Relaxed surfaces of NdRhGe3 (I4mm)

Miller indices refer to the conventional cell with roughly a = 4.4 Å, c = 10.1 Å. A slab's termination, or an adsorbate's site, needn't be the most stable one. Unless it was free, the lattice is the bulk crystal's, which may come from another functional.

A (100) slab (18 Ge, 6 Nd and 6 Rh atoms), relaxed in r2SCAN:
30
Lattice="4.4017 0 0 0 10.0293 0 0 0 26.5242" pbc="T T F"
Ge 2.201 0.827 7.663
Ge 0 2.402 7.658
Ge 0 7.41 7.663
Rh 2.201 8.45 7.896
Nd 2.201 4.992 8.031
Ge 2.201 2.33 9.883
Ge 0 5.789 9.945
Rh 0 3.381 9.978
Ge 2.201 7.384 9.985
Nd 0 10.006 9.956
Ge 2.201 0.744 12.141
Ge 0 2.348 12.145
Nd 2.201 4.966 12.168
Ge 0 7.344 12.171
Rh 2.201 8.383 12.18
Rh 0 3.368 14.344
Ge 2.201 2.329 14.353
Ge 0 5.758 14.383
Ge 2.201 7.362 14.379
Nd 0 9.981 14.356
Ge 0 2.37 16.539
Rh 2.201 8.395 16.546
Ge 2.201 0.774 16.579
Nd 2.201 4.992 16.569
Ge 0 7.345 16.641
Nd 0 10.007 18.493
Rh 0 3.435 18.628
Ge 2.201 2.396 18.861
Ge 0 5.842 18.861
Ge 2.201 7.416 18.866

A (112) slab (18 Ge, 6 Nd and 6 Rh atoms), relaxed in r2SCAN with the first 10 atoms held:
30
Lattice="5.902 0 0 0 6.2249 0 0 0 30.0016" pbc="T T F"
Rh 5.504 0 13.049
Ge 3.804 1.556 13.825
Ge 3.804 4.669 13.825
Nd 0.966 3.112 13.895
Ge 1.631 0 14.308
Rh 3.863 3.112 15.693
Nd 5.226 0 16.54
Ge 2.163 1.556 16.47
Ge 2.163 4.669 16.47
Ge 5.892 3.112 16.953
Rh 2.84 0 8.227
Ge 1.236 1.734 8.469
Ge 1.236 4.491 8.469
Ge 5.138 0 8.708
Nd 4.178 3.112 8.805
Rh 1.236 3.112 10.54
Ge 5.462 1.509 11.144
Ge 5.462 4.716 11.144
Nd 2.584 0 11.168
Ge 3.29 3.112 11.694
Rh 2.179 0 18.345
Ge 0.502 1.585 19.125
Nd 3.606 3.112 19.091
Ge 0.502 4.64 19.125
Ge 4.223 0 19.641
Rh 0.599 3.112 21.031
Nd 1.916 0 21.571
Ge 4.748 1.532 21.845
Ge 4.748 4.693 21.845
Ge 2.723 3.112 22.156

A (101) slab (12 Ge, 4 Nd and 4 Rh atoms), relaxed in r2SCAN with the first 8 atoms held:
20
Lattice="4.4017 0 0 -2.2008 5.4763 0 0 0 30.5815" pbc="T T F"
Ge 2.201 0.393 12.745
Rh 0 1.34 13.161
Ge 0 3.527 14.121
Ge 2.201 4.984 14.76
Nd 2.201 1.925 15.821
Ge 0 4.1 16.776
Rh 2.201 5.048 17.192
Ge 0 1.758 18.151
Nd 0 0.008 8.131
Ge 2.201 2.276 8.461
Rh 0 3.108 9.129
Ge 0 5.285 10.104
Ge 0 1.355 10.754
Nd 2.201 3.697 11.793
Ge 2.201 3.226 18.777
Nd 2.201 0.156 19.775
Ge 0 2.382 20.845
Rh 2.201 3.346 21.167
Ge 0 0.081 22.15
Ge 2.201 1.513 22.827

A (110) slab (30 Ge, 10 Nd and 10 Rh atoms), relaxed in r2SCAN:
50
Lattice="6.2249 0 0 0 10.0293 0 0 0 31.0823" pbc="T T F"
Ge 1.328 7.474 7.916
Ge 4.897 7.474 7.916
Ge 0 9.352 8.929
Ge 3.112 4.192 9.328
Rh 3.112 6.555 9.342
Nd 3.112 10.015 9.507
Nd 0 5.01 9.569
Rh 0 1.521 9.675
Ge 1.656 2.712 10.812
Ge 4.569 2.712 10.812
Ge 1.546 7.691 10.815
Ge 4.679 7.691 10.815
Nd 0 0.091 12.35
Rh 3.112 1.642 12.44
Rh 0 6.684 12.386
Ge 3.112 9.259 12.423
Ge 0 4.287 12.492
Nd 3.112 5.056 12.514
Ge 1.549 2.683 13.983
Ge 4.676 2.683 13.983
Ge 1.558 7.685 13.973
Ge 4.667 7.685 13.973
Nd 3.112 0.043 15.507
Rh 0 1.656 15.54
Rh 3.112 6.671 15.543
Ge 0 9.296 15.49
Ge 3.112 4.281 15.593
Nd 0 5.058 15.575
Ge 1.555 2.67 17.109
Ge 4.67 2.67 17.109
Ge 1.564 7.698 17.1
Ge 4.661 7.698 17.1
Nd 0 0.042 18.569
Rh 0 6.656 18.642
Ge 3.112 9.301 18.59
Rh 3.112 1.669 18.696
Ge 0 4.244 18.66
Nd 3.112 5.105 18.733
Ge 1.567 2.677 20.268
Ge 4.658 2.677 20.268
Ge 1.456 7.726 20.271
Ge 4.769 7.726 20.271
Rh 3.112 6.535 21.407
Nd 3.112 10.025 21.513
Nd 0 5 21.575
Rh 0 1.541 21.74
Ge 0 9.206 21.754
Ge 3.112 4.337 22.154
Ge 1.785 2.459 23.166
Ge 4.44 2.459 23.166
